Relaxed surfaces of KPdGa2Ge (C2221)

Miller indices refer to the conventional cell with roughly a = 6.3 Å, b = 10.8 Å, c = 6.1 Å. A slab's termination, or an adsorbate's site, needn't be the most stable one. Unless it was free, the lattice is the bulk crystal's, which may come from another functional.

A (110) slab (12 Ga, 6 Ge, 6 K and 6 Pd atoms), relaxed in r2SCAN+rVV10:
30
Lattice="6.1167 0 0 0 6.0657 0 0 0 30.0791" pbc="T T F"
K 1.654 4.584 7.454
Ga 2.789 1.565 8.138
Ge 4.769 3.179 8.174
Ga 4.749 5.943 8.297
Pd 0.469 1.594 9.002
Pd 5.31 4.483 10.263
Ge 0.925 0.05 11.042
K 4.012 1.503 11.092
Ga 0.983 2.931 11.1
Ga 3.036 4.552 11.268
Ga 0.246 1.497 13.253
Ge 2.4 3.041 13.505
Ga 2.35 6.031 13.513
K 5.42 4.536 13.706
Pd 4.144 1.498 14.53
Pd 2.492 4.531 15.549
K 1.216 1.503 16.373
Ge 4.236 0.008 16.574
Ga 4.286 2.998 16.567
Ga 0.273 4.53 16.826
Ga 3.601 1.519 18.812
Ge 5.711 3.083 19.037
K 2.625 4.536 18.987
Ga 5.653 5.964 18.979
Pd 1.326 1.451 19.817
Pd 0.05 4.627 21.077
Ga 1.888 2.911 21.782
Ge 1.868 0.146 21.906
Ga 3.847 4.598 21.942
K 4.982 1.551 22.625

A (111) slab (12 Ga, 6 Ge, 6 K and 6 Pd atoms), relaxed in r2SCAN+rVV10 with the first 12 atoms held:
30
Lattice="6.1167 0 0 2.7986 8.1471 0 0 0 27.6089" pbc="T T F"
K 3.997 0.266 11.73
K 2.119 4.25 11.829
Ga 5.172 5.55 12.652
Ga 0.945 1.224 12.933
Pd 5.292 3.051 13.167
Ga 2.984 6.861 13.461
Ga 3.132 2.172 14.148
Pd 6.941 5.981 14.442
Ge 5.181 7.799 14.687
Ge 7.053 3.492 14.947
K 3.997 4.782 15.779
K 5.438 0.619 15.879
K 4.812 7.848 7.458
Ga 5.001 1.04 8.793
Ga 3.591 4.854 8.899
Ga 2.855 2.449 9.281
Pd 8.149 6.778 9.326
Ga 5.975 5.645 9.782
Pd 0.83 1.409 10.367
Ge 5.196 3.267 10.597
Ge 3.874 7.112 10.918
Ga 2.268 1.933 16.68
Ga 7.051 5.763 17.067
Pd 5.308 7.618 17.278
Ga 6.256 3.304 17.729
Pd 4.094 2.217 18.313
Ga 3.234 6.589 18.327
Ge 2.49 4.153 18.647
Ge 7.246 7.963 18.83
K 1.315 1.181 20.149

A (121) slab (28 Ga, 14 Ge, 14 K and 14 Pd atoms), relaxed in r2SCAN+rVV10 with the first 24 atoms held:
70
Lattice="8.7969 0 0 0.4318 13.6478 0 0 0 27.5504" pbc="T T F"
Ga 7.967 4.856 11.828
Pd 5.66 1.382 11.88
Pd 3.569 4.274 12.317
Ga 1.262 0.801 12.369
Ge 1.221 3.444 12.831
Ga 1.425 10.261 12.822
K 5.876 7.045 12.857
Ge 5.916 3.626 13.047
K 1.477 6.849 13.022
Ga 6.144 10.457 13.056
Ga 6.092 13.094 13.509
Pd 3.785 9.62 13.561
Pd 1.693 12.512 13.998
Ga 8.183 9.039 14.05
K 3.569 1.635 14.537
Ga 7.915 4.851 14.503
Ge 8.143 11.682 14.512
K 7.967 1.439 14.702
Ga 3.837 5.047 14.737
Ge 4.041 11.864 14.728
Pd 1.477 4.21 15.242
Ga 3.785 7.684 15.19
Ga 5.876 3.629 15.731
Pd 8.183 7.102 15.679
K 8.043 9.11 7.615
Ga 7.971 12.535 8.028
Ga 3.526 11.102 8.06
Ga 3.331 0.197 8.2
Pd 1.57 12.415 8.66
Ga 5.881 11.369 8.947
K 1.114 4.222 9.054
Pd 7.813 1.059 9.226
K 5.701 3.837 9.229
Ge 5.444 0.387 9.494
Ga 5.633 7.268 9.653
Ga 1.549 7.561 9.737
Ge 1.402 0.977 9.763
Ga 1.621 10.185 9.893
Pd 7.972 6.873 10.356
Ga 3.512 6.148 10.609
Pd 5.981 9.571 10.681
Ga 3.337 2.008 11.119
Ge 3.567 8.854 11.116
Ge 8.344 9.112 11.316
K 8.234 12.403 11.259
Ga 8.001 2.277 11.403
K 3.801 12.243 11.387
Ge 5.855 6.228 16.14
K 1.715 9.883 16.147
K 6.078 9.758 16.247
Ga 5.851 13.046 16.236
Ge 1.741 6.481 16.396
Ga 1.906 13.285 16.487
Pd 8.258 12.641 16.864
Ga 1.493 2.309 16.951
Pd 5.91 1.612 17.196
Ga 3.83 11.866 17.663
Ge 3.525 0.869 17.777
Ga 3.761 7.524 17.796
Ge 8.23 1.206 17.943
Ga 8.598 8.095 18.133
Pd 6.189 7.491 18.249
K 8.165 4.601 18.331
K 3.878 4.236 18.499
Ga 8.479 10.846 18.521
Pd 4.08 9.718 18.876
Ge 6.477 9.628 19.445
Ge 1.658 9.676 19.439
Ga 1.861 7.127 19.454
K 6.241 13.023 19.925

A (101) slab (20 Ga, 10 Ge, 10 K and 10 Pd atoms), relaxed in r2SCAN+rVV10:
50
Lattice="8.7969 0 0 0 10.4434 0 0 0 24.651" pbc="T T F"
K 3.341 7.63 7.426
K 7.751 7.92 7.415
Ga 3.529 1.834 7.732
Ga 7.871 3.416 7.773
Ga 1.417 0.368 7.896
Ge 5.826 4.909 7.862
Ga 5.451 0.139 8.046
Ge 1.053 5.076 8.124
Pd 7.851 0.972 8.184
Pd 3.474 4.264 8.166
Ga 7.775 5.256 9.879
Ga 5.375 8.682 9.932
Ge 3.402 10.428 9.94
Pd 5.396 6.173 10.002
Ga 1.016 6.974 9.991
Pd 1.023 9.49 10.055
K 1.056 2.528 10.228
K 5.455 2.689 10.213
Ga 3.042 5.283 10.346
Ge 7.459 10.312 10.315
Ga 5.459 10.408 12.198
Pd 3.137 0.969 12.326
Ga 7.535 1.694 12.326
Ga 3.137 3.547 12.326
Pd 7.535 4.298 12.326
Ge 1.062 5.31 12.256
K 7.535 7.686 12.326
K 3.137 7.981 12.326
Ge 5.212 5.31 12.395
Ga 0.815 10.408 12.453
Ga 3.231 5.283 14.305
Ge 7.612 10.312 14.336
K 5.218 2.528 14.423
K 0.819 2.689 14.438
Pd 0.878 6.173 14.649
Pd 5.251 9.49 14.596
Ga 5.257 6.974 14.66
Ga 0.899 8.682 14.719
Ge 2.871 10.428 14.711
Ga 7.296 5.256 14.772
Pd 7.22 0.972 16.467
Pd 2.8 4.264 16.485
Ge 5.22 5.076 16.527
Ga 0.823 0.139 16.605
Ga 4.856 0.368 16.755
Ge 0.448 4.909 16.789
Ga 2.745 1.834 16.919
Ga 7.2 3.416 16.878
K 2.933 7.63 17.225
K 7.32 7.92 17.236

A (131) slab (16 Ga, 8 Ge, 8 K and 8 Pd atoms), relaxed in r2SCAN+rVV10 with the first 20 atoms held:
40
Lattice="8.6144 0 0 1.9151 8.5859 0 0 0 25.2917" pbc="T T F"
Ga 3.6 4.828 10.508
Ga 7.343 8.225 10.615
Ga 2.806 0.171 10.698
K 8.177 1.169 11.185
Pd 5.924 4.035 11.21
Pd 2.618 2.63 11.36
K 8.979 5.496 11.386
Ge 5.742 6.481 11.88
Ga 3.115 7.026 11.956
Ge 4.936 1.851 12.055
Ga 7.871 8.161 13.237
Ga 1.084 2.972 13.343
Ga 7.077 3.503 13.426
K 3.834 4.501 13.913
Pd 10.195 7.368 13.939
K 2.721 0.243 14.114
Pd 6.889 5.963 14.088
Ge 8.098 1.228 14.608
Ga 5.471 1.772 14.684
Ge 9.207 5.183 14.783
Ga 2.736 4.941 7.76
K 5.704 6.638 7.892
Ga 7.82 1.559 8.023
Ga 8.876 5.497 8.083
K 4.503 2.094 8.189
Pd 1.428 0.741 8.738
Pd 9.013 7.897 8.804
Ge 1.38 3.202 9.196
Ga 7.305 3.815 9.172
Ge 2.639 7.044 9.367
Ga 1.607 2.997 15.944
Ga 5.483 6.228 16.104
Ga 2.839 6.8 16.175
Pd 0.909 0.694 16.536
Pd 3.833 2.073 16.541
K 8.284 7.92 17.102
Ge 3.938 4.514 17.164
Ge 4.998 8.412 17.266
K 7.089 3.391 17.353
Ga 1.469 5.051 17.563

A (110) slab (12 Ga, 6 Ge, 6 K and 6 Pd atoms), relaxed in r2SCAN+rVV10:
30
Lattice="6.1167 0 0 0 6.0657 0 0 0 30.8709" pbc="T T F"
K 0.774 1.44 7.714
Pd 2.147 4.54 8.33
Ge 3.824 0.165 8.838
Ga 3.84 2.827 8.774
Ga 5.872 4.454 8.978
Ga 2.826 1.569 10.88
Ga 5.134 0.023 11.117
Ge 5.104 3.036 11.191
K 2.076 4.578 11.424
Pd 0.735 1.53 12.251
Pd 5.292 4.584 13.191
K 3.975 1.534 13.996
Ge 0.933 0.005 14.272
Ga 0.929 3.074 14.273
Ga 3.147 4.566 14.538
Ga 0.171 1.533 16.333
Ga 2.389 0.041 16.598
Ge 2.385 3.038 16.599
K 5.459 4.567 16.875
Pd 4.142 1.551 17.68
Pd 2.583 4.563 18.62
K 1.242 1.545 19.447
Ge 4.331 0.003 19.68
Ga 4.301 3.056 19.754
Ga 0.493 4.601 19.991
Ga 3.563 1.421 21.893
Ge 5.611 3.198 22.033
Ga 5.595 5.859 22.097
Pd 1.171 1.507 22.541
K 2.544 4.473 23.156

A (133) slab (28 Ga, 14 Ge, 14 K and 14 Pd atoms), relaxed in r2SCAN+rVV10 with the first 26 atoms held:
70
Lattice="10.8903 0 0 5.0075 10.9902 0 0 0 27.27" pbc="T T F"
Ga 7.267 0.848 11.52
Ga 9.007 9.168 11.469
Ga 6.891 3.496 11.586
Ge 9.313 2.393 12.316
Ga 8.922 5.048 12.378
Ge 12.176 7.724 12.425
Pd 11.062 9.986 12.746
K 14.707 10.01 12.73
Pd 4.836 4.352 12.838
K 12.081 4.328 12.854
Ga 3.708 6.62 13.155
Ga 6.975 9.29 13.206
Ga 1.592 0.949 13.272
Ge 9.021 10.835 14.002
Ga 3.623 2.5 14.064
Ge 6.877 5.177 14.111
Pd 5.762 7.439 14.432
K 9.408 7.463 14.416
K 6.781 1.78 14.54
Pd 10.427 1.804 14.524
Ga 9.299 4.073 14.841
Ga 12.566 6.743 14.892
Ga 12.19 9.391 14.958
Ge 14.612 8.288 15.688
Ga 14.222 10.943 15.75
Ge 1.577 2.629 15.797
K 1.086 0.97 7.428
Pd 4.893 1.227 8.23
Ga 6.565 6.164 8.335
Ga 3.644 3.288 8.371
Ga 6.454 8.695 8.45
K 11.914 9.374 8.754
Ga 8.632 10.173 8.834
K 9.365 4.322 8.932
Ge 7.044 1.927 9.105
Ge 8.858 7.628 9.112
Pd 5.793 4.081 9.359
Ga 9.239 0.803 9.714
Ga 12.425 3.476 9.81
Pd 4.569 9.623 9.755
Ga 12.166 6.018 10.003
Ga 14.178 7.599 10.492
Ge 3.761 4.995 10.63
Ge 6.693 10.371 10.782
Pd 11.326 1.569 10.995
K 4.105 1.58 11.114
Pd 10.139 6.911 11.185
K 6.452 6.887 11.306
K 4.145 4.921 15.95
Pd 11.345 4.879 16.121
K 6.488 10.229 16.15
Pd 10.163 10.251 16.278
Ga 3.927 1.51 16.516
Ga 6.891 6.825 16.666
Ga 7.322 4.182 16.753
Ge 9.311 5.787 17.274
Ga 8.989 8.357 17.426
Ge 12.299 10.984 17.52
Pd 6.1 2.166 17.571
Pd 4.852 7.69 17.926
Ga 12.695 4.156 18.141
Ga 14.493 9.866 18.168
K 12.1 7.517 18.286
Ga 1.928 1.611 18.431
K 9.561 2.441 18.491
Ge 4.157 3.033 18.832
Ga 4.074 5.589 18.913
Ge 6.981 8.428 18.976
Pd 5.797 10.5 19.074
K 9.526 10.808 19.822

A (241) slab (24 Ga, 12 Ge, 12 K and 12 Pd atoms), relaxed in r2SCAN+rVV10 with the first 25 atoms held:
60
Lattice="8.6144 0 0 -2.4282 12.2268 0 0 0 26.7995" pbc="T T F"
Ga 7.458 3.75 11.308
Ge 1.471 3.202 11.356
Ga -1.272 8.477 11.649
Ga 4.721 9.014 11.612
Pd 4.533 11.559 11.709
K 1.478 10.095 11.864
Ga 3.6 5.142 12.304
Ge -1.763 10.954 12.56
K 0.365 5.989 13.01
Pd 5.924 4.526 13.165
Ga 3.115 7.607 13.224
Ge 5.742 7.059 13.272
Ga 2.806 0.644 13.528
Ga 5.428 0.108 13.565
Pd 2.618 3.189 13.625
K 8.177 1.726 13.78
Ga -0.743 8.999 14.22
Ge 4.936 2.584 14.476
K 4.636 9.846 14.926
Pd 1.581 8.383 15.081
Ga -1.229 11.464 15.14
Ge 1.399 10.917 15.188
Ga 7.077 4.502 15.444
Ga 1.084 3.965 15.481
Pd 6.889 7.047 15.54
K 1.388 2.518 7.252
Ga 6.906 1.003 7.674
Ga 4.376 1.077 7.817
Pd 4.749 3.422 8.239
K 6.279 10.351 8.656
Ge 7.119 3.373 8.767
Ga 1.014 9.687 8.761
K 5.834 6.41 9.418
Ga 0.42 12.115 9.412
Ge 3.224 11.621 9.498
Ga 2.97 4.511 9.553
Ga 0.424 5.126 9.625
Pd 3.279 9.118 9.602
Pd 0.428 7.639 10.006
Ga 7.832 1.262 10.288
Ge 2.701 6.955 10.629
K 4.669 2.121 11.096
Pd 1.488 0.695 11.28
K 3.822 5.607 15.684
Ga 5.861 0.806 16.167
Ge 0.601 6.435 16.353
Pd 8.145 0.1 16.817
Ge 8.025 2.615 17.141
Pd 2.884 10.823 17.145
Ga 5.453 3.203 17.215
K 2.686 1.212 17.403
Ga 5.586 7.974 17.394
Ga 2.873 8.347 17.383
Ga 1.32 4.139 18.062
K -0.214 9.546 18.09
Ge 5.123 10.345 18.094
Pd 3.717 4.341 18.513
Ga 1.639 6.497 18.907
Ge 4.144 6.676 18.963
K 7.043 5.217 19.455

A (011) slab (16 Ga, 8 Ge, 8 K and 8 Pd atoms), relaxed in r2SCAN+rVV10 with the first 20 atoms held:
40
Lattice="6.3712 0 0 0 12.0772 0 0 0 25.0803" pbc="T T F"
Pd 3.186 2.919 10.403
Ga 3.186 8.3 10.784
Ga 1.372 4.515 11.229
Ge 4.983 4.515 11.229
K 0 7.645 11.165
Ga 1.814 10.554 11.229
Ge 4.574 10.554 11.229
K 0 1.385 11.293
Ga 3.186 0.731 11.673
Pd 3.186 6.112 12.055
Pd 0 10.481 13.025
Ga 0 3.785 13.407
K 3.186 3.13 13.787
Ge 1.797 0 13.851
Ga 4.557 0 13.851
Ge 1.388 6.039 13.851
Ga 4.999 6.039 13.851
K 3.186 8.947 13.916
Ga 0 8.293 14.296
Pd 0 1.597 14.678
K 3.14 6.02 7.929
K 3.151 0.232 7.983
Pd 0.036 7.749 8.223
Ga 6.349 0.919 8.313
Ga 4.499 9.233 8.618
Ga 5.024 3.098 8.738
Ge 1.92 9.213 8.69
Ge 1.326 3.121 8.77
Ga 6.319 5.34 8.866
Pd 0.018 10.734 9.347
Pd 3.203 5.859 15.733
Ga 3.134 11.253 16.215
Ga 1.838 1.418 16.343
Ge 4.512 1.394 16.31
Ge 5.105 7.38 16.391
Ga 1.314 7.359 16.462
Ga 3.164 3.597 16.768
Pd 3.221 8.844 16.857
K 6.337 4.283 17.097
K 6.325 10.573 17.151

A (152) slab (28 Ga, 14 Ge, 14 K and 14 Pd atoms), relaxed in r2SCAN+rVV10 with the first 26 atoms held:
70
Lattice="8.6144 0 0 -0.441 14.1055 0 0 0 27.3695" pbc="T T F"
Pd 2.618 2.038 11.512
Pd 5.924 3.446 11.637
Ga 7.343 7.672 11.863
Ge 4.936 1.139 12.043
Ga 4.721 8.177 12.047
K 0.365 4.845 12.091
K 1.478 9.062 12.718
Ge 5.742 5.716 12.766
Ga 5.515 12.783 12.762
Ga 3.115 6.236 12.947
Pd 4.533 10.462 13.172
Pd 7.839 11.869 13.298
Ga 1.084 1.99 13.524
Ga 7.077 2.495 13.708
Ge 6.851 9.563 13.704
K 2.28 13.269 13.752
Ge 8.098 0.034 14.427
K 3.834 3.38 14.379
Ga 7.871 7.101 14.423
Ga 5.471 0.554 14.607
Pd 6.889 4.78 14.833
Pd 1.581 6.188 14.958
Ga 2.999 10.414 15.184
Ge 0.593 3.881 15.364
K 4.636 7.587 15.413
Ga 0.378 10.919 15.369
Ga 7.927 1.772 8.121
K 4.464 1.971 8.087
Ga 2.705 5.01 8.415
Pd 6.893 13.561 8.522
Pd 1.431 0.665 8.719
Ge 0.408 12.39 8.736
K 5.659 6.719 8.828
Ga 0.236 5.581 8.877
Ga 1.155 10.071 9.285
Ge 1.406 3.045 9.515
Ga 7.26 3.724 9.604
K 6.46 10.412 9.948
Pd 0.437 7.782 10.02
Ga 4.994 13.383 10.092
Pd 3.272 9.15 10.275
Ge 2.638 6.744 10.443
Ga 2.468 13.826 10.445
Ga 3.617 4.335 11.015
Ge 3.394 11.485 11.13
K 8.152 0.685 11.17
Ga 0.703 11.923 11.325
Ga 1.63 1.351 16.044
K 5.701 11.814 15.954
Ge 1.333 8.446 16.096
Ga 7.402 8.935 16.333
Pd 3.877 0.358 16.502
Pd 0.062 13.193 16.573
Ga 5.416 4.612 16.847
Ge 2.353 12.261 17.034
Ga 2.805 5.343 17.066
K 7.254 2.034 17.229
Ge 4.06 2.604 17.685
Ga 3.639 10.031 17.727
Ga 1.609 3.274 17.873
Pd 2.817 7.716 17.91
Pd 5.738 8.743 18.134
K 8.253 6.111 18.204
Ge 4.9 6.46 18.428
Ga 6.981 13.056 18.48
Ga 5.159 0.278 18.693
K 0.432 10.178 19.134
Ge 5.805 10.923 19.266
Ga 3.695 12.207 19.37
K 1.779 0.516 19.686

A (010) slab (12 Ga, 6 Ge, 6 K and 6 Pd atoms), relaxed in r2SCAN+rVV10:
30
Lattice="6.0657 0 0 0 6.3712 0 0 0 30.9689" pbc="T T F"
K 4.549 0 7.532
Ga 4.549 3.186 8.448
Pd 1.516 0 9.726
Ga 6.003 1.876 10.2
Ga 3.096 4.495 10.2
Ge 3.095 1.847 10.253
Ge 6.004 4.524 10.253
Pd 4.549 0 11.221
Ga 1.516 3.186 11.995
K 1.516 0 12.764
K 4.549 3.186 12.993
Ga 4.549 0 13.751
Pd 1.516 3.186 14.515
Ge 0 1.395 15.484
Ga 3.033 1.381 15.484
Ga 0 4.99 15.484
Ge 3.033 4.976 15.484
Pd 4.549 3.186 16.454
Ga 1.516 0 17.218
K 1.516 3.186 17.976
K 4.549 0 18.205
Ga 4.549 3.186 18.974
Pd 1.516 0 19.748
Ge 2.971 1.847 20.716
Ge 0.062 4.524 20.716
Ga 0.063 1.876 20.768
Ga 2.97 4.495 20.768
Pd 4.549 0 21.242
Ga 1.516 3.186 22.521
K 1.516 0 23.437

A (241) slab (24 Ga, 12 Ge, 12 K and 12 Pd atoms), relaxed in r2SCAN+rVV10 with the first 22 atoms held:
60
Lattice="8.6144 0 0 -2.4282 12.2268 0 0 0 27.3116" pbc="T T F"
Ga -0.743 8.999 11.612
Ge 4.936 2.584 11.868
K 4.636 9.846 12.318
Pd 1.581 8.383 12.473
Ga -1.229 11.464 12.532
Ge 1.399 10.917 12.58
Ga 7.077 4.502 12.836
Ga 1.084 3.965 12.873
Pd 6.889 7.047 12.932
K 3.834 5.583 13.088
Ga 5.956 0.63 13.528
Ge 0.593 6.442 13.784
K 2.721 1.477 14.234
Pd 8.28 0.014 14.389
Ga 5.471 3.095 14.448
Ge 8.098 2.547 14.496
Ga 5.355 7.823 14.789
Ga 2.734 8.359 14.752
Pd 2.546 10.904 14.848
K -0.509 9.441 15.004
Ga 1.613 4.487 15.444
Ge 4.864 10.299 15.7
K 4.455 2.216 8.024
Ga 7.817 1.227 8.073
K 1.343 10.196 8.576
Ge 1.36 3.46 8.827
Ga 7.403 3.688 8.945
Ga -1.704 8.657 8.912
Pd 1.479 0.991 8.986
Ga 4.407 8.989 9.008
Pd 4.669 11.441 9.277
Ga 3.368 5.124 9.839
Ge -1.64 11.019 9.994
K 0.24 6.2 10.146
Pd 5.801 4.552 10.582
Ga 3.055 7.57 10.589
Ge 5.682 7.091 10.702
Ga 5.425 0.087 10.865
Ga 2.907 0.587 10.955
Pd 2.579 3.088 11.068
K 8.167 1.692 11.332
K 7.007 5.359 15.952
Pd 3.923 3.952 16.188
Ge 3.671 6.444 16.434
Ga 1.109 6.966 16.489
Pd 0.805 2.49 16.731
Ga 1.12 11.779 16.703
Ga -1.547 12.163 16.662
K 6.37 0.791 17.229
Ga 5.744 8.228 17.308
Ge 3.174 1.941 17.553
Pd -0.558 7.89 18.081
Ge -0.239 10.351 18.218
Ga 5.227 3.515 18.317
Pd 5.267 6.009 18.339
Ga 7.816 3.439 18.368
Ga 5.898 10.497 18.465
K 2.758 9.096 18.717
Ge -1.054 5.812 19.232
K 2.164 4.805 19.313
